Relaxed structures from a DFT study of an O vacancy near the interface of SiO2 on the polar faces of 4H-SiC

They can include metastable forms and reference structures, such as a clean host or a free molecule. Learned potentials proposed many of the starting structures, and made any amorphous part.

A periodic cell (C182H16O125Si240, charge +1, net moment 1 μB), relaxed in HSE06:
563
Lattice="10.6704 11.089 0 -11.524 11.089 0 -0.8096 0.6209 25.9901" pbc="T T T"
C 3.633 15.725 0.509
C 4.055 4.646 0.584
C -6.599 12.751 0.618
C 2.737 18.712 0.638
C 0.971 5.301 0.738
C -4.945 6.868 0.705
C 6.156 6.865 0.719
C 3.168 7.628 0.654
C -2.833 9.046 0.705
C 8.269 9.033 0.71
C -3.565 12.145 0.74
C 7.535 12.136 0.742
C 4.506 12.723 0.655
C 0.54 16.391 0.733
C 1.881 2.383 0.773
C -1.084 3.055 0.8
C -1.913 6.074 0.8
C 0.179 8.295 0.812
C -5.797 9.824 0.786
C 5.303 9.819 0.793
C -8.785 10.562 0.764
C 2.315 10.563 0.77
C -0.677 11.209 0.778
C 10.419 11.204 0.776
C 1.459 13.473 0.77
C -1.512 14.147 0.805
C -4.494 14.991 0.794
C 6.604 14.982 0.784
C -2.34 17.16 0.817
C -0.247 19.381 0.814
Si 2.73 5.878 1.222
Si 3.2 13.99 1.242
Si 2.324 16.939 1.181
Si -3.247 7.33 1.346
Si -6.226 8.089 1.339
Si -4.07 10.335 1.285
Si 7.032 10.331 1.286
Si -7.914 13.967 1.27
Si 5.307 16.222 1.299
Si 0.6 3.58 1.403
Si -2.364 4.325 1.395
Si -0.233 6.591 1.444
Si 4.875 8.096 1.357
Si 1.887 8.83 1.362
Si -1.123 9.508 1.385
Si -7.069 11.049 1.354
Si 4.031 11.049 1.373
Si -10.072 11.747 1.392
Si 1.029 11.757 1.393
Si -4.93 13.27 1.356
Si 6.167 13.268 1.359
Si 0.181 14.672 1.4
Si -2.779 15.415 1.41
Si -5.759 16.239 1.352
Si -0.651 17.676 1.448
Si -3.661 18.417 1.367
Si 1.465 19.905 1.355
Si -1.544 20.591 1.388
Si -1.895 12.46 1.511
Si 9.201 12.457 1.512
C 2.748 5.848 3.146
C 2.322 16.933 3.13
C -3.223 7.323 3.229
C -6.222 8.076 3.219
C 4.877 8.076 3.23
C 1.902 8.809 3.243
C -4.067 10.318 3.197
C 7.032 10.315 3.199
C -7.065 11.046 3.234
C 4.033 11.039 3.248
C -4.936 13.244 3.237
C 6.166 13.243 3.241
C -7.906 13.99 3.176
C 3.193 13.989 3.167
C -5.797 16.206 3.223
C 5.299 16.204 3.197
C -3.65 18.412 3.243
C 1.477 19.897 3.238
C 0.617 3.611 3.273
C -2.363 4.361 3.264
C -0.224 6.575 3.293
C -1.102 9.525 3.263
C -10.058 11.758 3.267
C 1.04 11.76 3.268
C -1.925 12.48 3.341
C 9.173 12.48 3.341
C 0.192 14.7 3.273
C -2.79 15.45 3.275
C -0.65 17.663 3.298
C -1.527 20.613 3.266
Si 2.334 4.128 3.837
Si 4.445 6.351 3.845
Si -4.508 8.574 3.837
Si 6.592 8.578 3.848
Si 4.881 14.48 3.847
Si 1.915 15.217 3.829
Si 4.019 17.433 3.827
Si 0.207 1.896 3.93
Si -0.657 4.847 3.899
Si -3.663 5.599 3.855
Si 1.489 7.08 3.866
Si -1.521 7.808 3.891
Si -7.492 9.311 3.865
Si 3.603 9.314 3.876
Si 0.613 10.032 3.888
Si -2.375 10.754 3.906
Si 8.724 10.753 3.907
Si -5.357 11.52 3.866
Si 5.742 11.522 3.869
Si -8.344 12.265 3.866
Si 2.756 12.272 3.864
Si -0.218 12.987 3.93
Si -3.228 13.724 3.898
Si 7.868 13.726 3.895
Si -6.215 14.475 3.858
Si -1.077 15.935 3.903
Si -4.079 16.69 3.873
Si 1.071 18.162 3.858
Si -1.941 18.896 3.898
Si 0.189 21.115 3.887
C 2.342 4.127 5.739
C -3.657 5.599 5.744
C 4.452 6.346 5.737
C -4.509 8.568 5.733
C 6.589 8.568 5.741
C -6.213 14.471 5.749
C 4.884 14.472 5.744
C 1.916 15.216 5.736
C 4.025 17.435 5.727
C 1.067 18.164 5.749
C 0.2 1.898 5.799
C -0.656 4.851 5.772
C 1.491 7.076 5.752
C -1.515 7.809 5.77
C -7.491 9.308 5.757
C 3.606 9.307 5.764
C 0.619 10.032 5.777
C -2.376 10.756 5.781
C 8.722 10.756 5.783
C -5.357 11.509 5.753
C 5.741 11.508 5.756
C -8.342 12.263 5.761
C 2.756 12.264 5.762
C -0.228 12.988 5.799
C -3.231 13.723 5.773
C 7.868 13.723 5.771
C -1.082 15.94 5.776
C -4.083 16.688 5.755
C -1.94 18.898 5.775
C 0.193 21.12 5.777
Si 0.637 3.63 6.385
Si -2.372 4.364 6.374
Si 2.76 5.846 6.39
Si -0.219 6.581 6.374
Si -3.235 7.329 6.362
Si -6.214 8.069 6.37
Si 4.884 8.071 6.378
Si 1.905 8.802 6.394
Si -1.089 9.533 6.402
Si -4.084 10.279 6.397
Si 7.014 10.281 6.401
Si -7.061 11.027 6.393
Si 4.036 11.03 6.395
Si -10.044 11.758 6.408
Si 1.054 11.76 6.408
Si -1.946 12.485 6.389
Si 9.15 12.486 6.389
Si -4.939 13.226 6.383
Si 6.157 13.229 6.38
Si -7.913 13.982 6.393
Si 3.186 13.984 6.39
Si 0.214 14.719 6.385
Si -2.796 15.451 6.379
Si -5.795 16.202 6.368
Si 5.301 16.203 6.36
Si 2.336 16.934 6.385
Si -0.642 17.669 6.375
Si -3.659 18.42 6.37
Si 1.481 19.889 6.391
Si -1.514 20.622 6.404
C -2.367 4.359 8.248
C -0.213 6.584 8.245
C -3.236 7.335 8.235
C -5.798 16.202 8.245
C 5.299 16.203 8.241
C -0.638 17.673 8.247
C -3.662 18.424 8.24
C 0.644 3.63 8.257
C 2.759 5.843 8.281
C -6.211 8.066 8.262
C 4.887 8.066 8.267
C -9.189 8.799 8.278
C 1.907 8.799 8.28
C -1.086 9.537 8.282
C -4.084 10.282 8.285
C 7.014 10.282 8.288
C -7.063 11.022 8.286
C 4.035 11.023 8.287
C -10.044 11.76 8.292
C 1.053 11.761 8.293
C -1.948 12.481 8.258
C 9.149 12.481 8.257
C -4.943 13.216 8.26
C 6.154 13.217 8.259
C -7.91 13.975 8.285
C 3.187 13.976 8.285
C 0.219 14.719 8.259
C -2.793 15.447 8.252
C 2.333 16.932 8.279
C -1.512 20.626 8.283
Si -1.058 3.107 8.848
Si -1.936 6.117 8.824
Si -4.532 14.947 8.838
Si 6.564 14.948 8.834
Si -2.36 17.206 8.827
Si 1.051 5.348 8.911
Si -4.933 6.833 8.887
Si -7.907 7.567 8.916
Si 3.189 7.568 8.917
Si 0.198 8.302 8.902
Si -2.801 9.047 8.902
Si -5.789 9.785 8.922
Si 5.309 9.786 8.924
Si -8.765 10.523 8.917
Si 2.332 10.525 8.917
Si -11.761 11.268 8.909
Si -0.664 11.268 8.909
Si -3.649 12.008 8.917
Si 7.447 12.009 8.917
Si -6.641 12.741 8.941
Si 4.456 12.743 8.941
Si -9.614 13.491 8.925
Si 1.484 13.492 8.926
Si -1.482 14.195 8.851
Si -7.49 15.698 8.919
Si 3.608 15.699 8.918
Si 0.627 16.436 8.913
Si -5.36 17.922 8.891
Si -0.227 19.391 8.903
Si -3.227 20.137 8.905
C -1.045 3.092 10.705
C -1.935 6.12 10.669
C -1.469 14.181 10.708
C -4.54 14.936 10.684
C 6.556 14.936 10.682
C -2.36 17.209 10.671
C 1.052 5.342 10.815
C -4.931 6.83 10.781
C -7.902 7.567 10.819
C 3.194 7.568 10.818
C 0.195 8.295 10.788
C -2.801 9.044 10.793
C -5.787 9.783 10.823
C 5.31 9.784 10.825
C -8.768 10.524 10.802
C 2.328 10.524 10.802
C -11.765 11.274 10.797
C -0.668 11.274 10.797
C -3.645 12.011 10.824
C 7.452 12.012 10.824
C -9.615 13.498 10.826
C 1.482 13.499 10.829
C -7.485 15.697 10.82
C 3.612 15.698 10.821
C 0.627 16.431 10.818
C -5.358 17.919 10.784
C -0.231 19.384 10.79
C -3.228 20.134 10.796
C -6.643 12.738 10.866
C 4.454 12.739 10.867
Si -2.365 4.354 11.088
Si -2.79 15.443 11.091
Si -5.325 5.093 11.386
Si 2.765 5.844 11.447
Si -0.258 6.56 11.393
Si -3.215 7.298 11.385
Si -9.198 8.798 11.419
Si 1.897 8.799 11.416
Si -1.083 9.542 11.393
Si -4.076 10.279 11.437
Si 7.021 10.28 11.439
Si -10.051 11.764 11.406
Si 1.046 11.765 11.406
Si 6.179 13.253 11.449
Si -5.752 16.181 11.387
Si -0.683 17.65 11.396
Si -3.641 18.387 11.386
Si -1.51 20.631 11.394
Si -1.51 1.425 11.452
Si 0.602 3.62 11.451
Si -6.195 8.06 11.463
Si 4.901 8.06 11.463
Si -7.074 10.997 11.48
Si 4.022 10.998 11.479
Si -1.936 12.514 11.454
Si -4.918 13.252 11.45
Si -7.922 13.989 11.496
Si 3.175 13.99 11.5
Si 0.178 14.71 11.457
Si 2.339 16.932 11.453
C -2.358 4.335 12.81
C -2.784 15.425 12.813
C -5.278 5.079 13.264
C 2.785 5.857 13.346
C -0.285 6.528 13.292
C -3.195 7.266 13.278
C -9.216 8.794 13.293
C 1.878 8.794 13.289
C -1.08 9.555 13.261
C -4.074 10.276 13.323
C 7.02 10.278 13.325
C -10.047 11.764 13.261
C 1.05 11.765 13.262
C -5.706 16.168 13.265
C -0.711 17.618 13.294
C -3.622 18.355 13.279
C -1.507 20.644 13.261
C -1.515 1.45 13.426
C 0.563 3.622 13.399
C -6.176 8.053 13.403
C 4.919 8.053 13.402
C -7.075 10.978 13.403
C 4.019 10.977 13.4
C -1.941 12.539 13.428
C -4.902 13.264 13.381
C 6.194 13.264 13.38
C 0.138 14.714 13.408
C 2.36 16.946 13.356
C -7.941 14.008 13.454
C 3.157 14.009 13.46
Si -0.903 4.789 13.837
Si -3.458 5.434 13.786
Si -1.501 7.811 13.841
Si -1.33 15.88 13.841
Si -3.885 16.523 13.788
Si -1.927 18.9 13.841
Si -2.741 2.879 13.869
Si -6.539 6.296 13.919
Si 4.553 6.296 13.914
Si 1.421 7.068 13.886
Si -10.478 10.043 13.879
Si 0.618 10.044 13.879
Si -2.367 10.771 13.927
Si 8.729 10.772 13.926
Si -3.167 13.968 13.871
Si 0.996 18.158 13.893
Si 0.224 1.87 13.987
Si 2.247 4.193 14.019
Si -4.431 8.523 13.956
Si 6.664 8.523 13.955
Si -7.539 9.212 14.035
Si 3.554 9.212 14.031
Si -5.35 11.514 13.961
Si 5.741 11.516 13.961
Si -8.363 12.234 13.958
Si 2.734 12.235 13.958
Si -0.202 12.961 13.989
Si -6.176 14.502 13.955
Si 4.923 14.502 13.957
Si 1.821 15.284 14.039
C -2.375 4.404 15.126
C -2.804 15.494 15.129
H 1.265 7.137 15.333
H 0.837 18.228 15.341
O -6.297 6.161 15.548
O 4.778 6.158 15.545
O -1.556 7.938 15.472
O -10.426 10.209 15.523
O 0.67 10.211 15.523
O -1.984 19.028 15.47
O 0.423 1.652 15.648
O 1.99 4.485 15.632
O -4.103 8.557 15.586
O 6.991 8.556 15.585
O 3.321 8.931 15.649
O -2.36 10.506 15.557
O 8.735 10.507 15.556
O -5.438 11.512 15.579
O 5.628 11.524 15.577
O -8.575 12.117 15.588
O 2.525 12.113 15.588
O 0.001 12.743 15.649
O -6.02 14.716 15.586
O 5.089 14.717 15.587
O -7.759 8.936 15.655
O 1.57 15.574 15.655
Si -2.608 8.996 16.121
Si -3.037 20.085 16.119
H -2.392 4.444 16.21
Si -9.998 11.628 16.211
Si 1.101 11.629 16.212
H -2.821 15.534 16.214
Si -6.352 16 16.51
Si 4.762 16.002 16.515
H -0.716 1.736 17.07
Si 2.387 5.133 17.063
O 2.423 6.745 17.093
Si -8.018 8.246 17.115
Si 3.064 8.241 17.108
Si -5.29 11.825 17.139
Si 5.78 11.829 17.139
H -1.114 12.855 17.083
Si 1.978 16.225 17.089
O 2.024 17.839 17.086
O -4.058 12.845 17.33
O 7.011 12.856 17.315
O -7.662 15.66 17.396
O 3.456 15.659 17.401
O -5.269 16.362 17.647
O -4.825 5.273 17.654
O -2.35 8.937 17.691
O 4.45 12.543 17.742
O -6.623 12.556 17.712
O -2.777 20.022 17.687
O -6.573 8.197 17.827
O 4.516 8.182 17.802
O -9.883 11.487 17.812
O 1.22 11.488 17.813
O -1.09 1.533 17.937
O -5.039 10.404 17.884
O 6.053 10.399 17.86
O -1.487 12.637 17.946
O -9.025 9.093 18.06
O 2.064 9.088 18.061
O 1.468 4.548 18.266
O 1.085 15.682 18.323
Si -2.901 13.23 18.387
Si 8.169 13.23 18.372
O -2.384 3.763 18.508
O -2.816 14.852 18.519
Si 5.567 9.063 18.638
O -2.153 6.472 18.707
Si -5.524 9.073 18.67
O -2.591 17.552 18.71
Si -2.709 7.981 18.937
Si -9.622 10.317 18.931
Si 1.473 10.318 18.93
Si -3.142 19.063 18.928
O -4.753 19.154 19.039
O -4.316 8.076 19.066
Si -6.976 13.298 19.104
Si 4.121 13.302 19.138
Si -5.222 5.029 19.246
O -8.554 13.64 19.209
Si -5.664 16.131 19.239
O 2.563 13.695 19.277
O -6.093 14.589 19.411
O 5.057 14.565 19.409
Si -2.408 5.062 19.471
Si -2.843 16.148 19.489
Si 1.858 3.644 19.555
Si 1.461 14.805 19.645
H -6.266 5.928 19.726
O 0.071 10.023 19.669
H -6.7 17.043 19.715
O -0.356 21.108 19.66
O -3.321 12.522 19.783
O 7.736 12.532 19.768
O -6.218 9.564 20.034
O 4.864 9.551 19.996
O -3.875 5.213 20.131
O 2.51 10.653 20.15
O -4.323 16.301 20.129
O 0.517 2.963 20.15
O -8.583 10.662 20.15
O 0.105 14.105 20.182
O -2.027 8.569 20.266
O 4.531 12.248 20.284
O -6.561 12.258 20.256
O -2.474 19.665 20.254
O -1.296 4.834 20.626
Si -7.041 10.784 20.674
Si 4.054 10.763 20.663
O -1.759 15.927 20.66
O 2.437 4.618 20.768
Si -0.995 9.671 20.825
Si -1.436 20.762 20.808
O 2.013 15.749 20.872
Si -0.532 3.551 21.245
O -1.852 10.942 21.345
O 9.233 10.956 21.304
Si -2.832 12.24 21.287
Si 8.229 12.224 21.265
Si -0.935 14.683 21.291
O -1.567 2.434 21.721
O -1.953 13.526 21.741
O 1.162 6.677 21.802
O 0.625 17.782 21.764
Si 1.647 5.167 22.052
O -0.197 8.97 22.067
O -0.671 20.095 22.072
O 4.499 10.679 22.222
O -6.605 10.766 22.24
O 6.912 12.007 22.201
O -4.17 12.057 22.211
Si 1.234 16.334 22.172
O 0.43 4.168 22.444
O -0.006 15.304 22.486
Si 0.234 7.606 22.779
Si -0.237 18.716 22.763
Si 5.611 11.522 23.06
Si -5.485 11.611 23.067
O -1.073 6.742 23.204
O -1.56 17.877 23.221
O 2.116 16.589 23.506
O 4.802 12.657 23.846
O -6.298 12.813 23.796
O -2.246 4.454 24.123
O 1.199 7.832 24.063
O -7.741 14.836 24.142
O -2.706 15.558 24.13
O 0.704 18.993 24.056
O 3.688 14.787 24.239
O -1.329 2.034 24.334
O -6.012 5.996 24.324
O 3.925 8.144 24.291
O -7.179 8.169 24.279
O -4.451 8.299 24.294
O -8.728 10.094 24.347
O 2.351 10.091 24.348
O -2.418 10.416 24.348
O 6.146 10.634 24.291
O -4.969 10.73 24.313
O -11.114 11.226 24.349
O -8.913 12.626 24.346
O -1.756 13.139 24.345
O -6.46 17.063 24.322
O -4.853 19.329 24.3
O -0.01 11.243 24.355
O 2.208 12.653 24.376
O -2.829 21.474 24.352
Si -1.489 5.864 24.493
Si -1.937 16.969 24.493
Si 3.258 16.266 24.611
Si -7.508 13.32 24.717
Si -5.788 7.523 24.83
Si -8.671 8.542 24.779
Si 2.442 8.555 24.804
Si -3.821 9.727 24.842
Si 7.307 9.679 24.848
Si 3.654 13.291 24.761
Si -7.768 16.258 24.804
Si 5.324 7.527 24.852
Si -9.616 11.29 24.915
Si 1.491 11.318 24.92
Si -1.472 11.643 24.907
Si 9.624 11.628 24.905
Si -2.294 3.116 25.069
Si -2.723 14.221 25.073
O -0.074 5.664 25.312
O -0.534 16.756 25.314
O -2.526 6.767 25.355
O -4.077 13.247 25.357
O 7.031 13.223 25.355
O -2.979 17.854 25.375
H 0.995 3.009 25.669
H -0.652 8.876 25.708
H -6.633 10.448 25.684
H 4.465 10.451 25.691
H 0.565 14.104 25.667
H -5.24 15.608 25.692
H 5.823 15.59 25.68
H -1.076 19.954 25.71
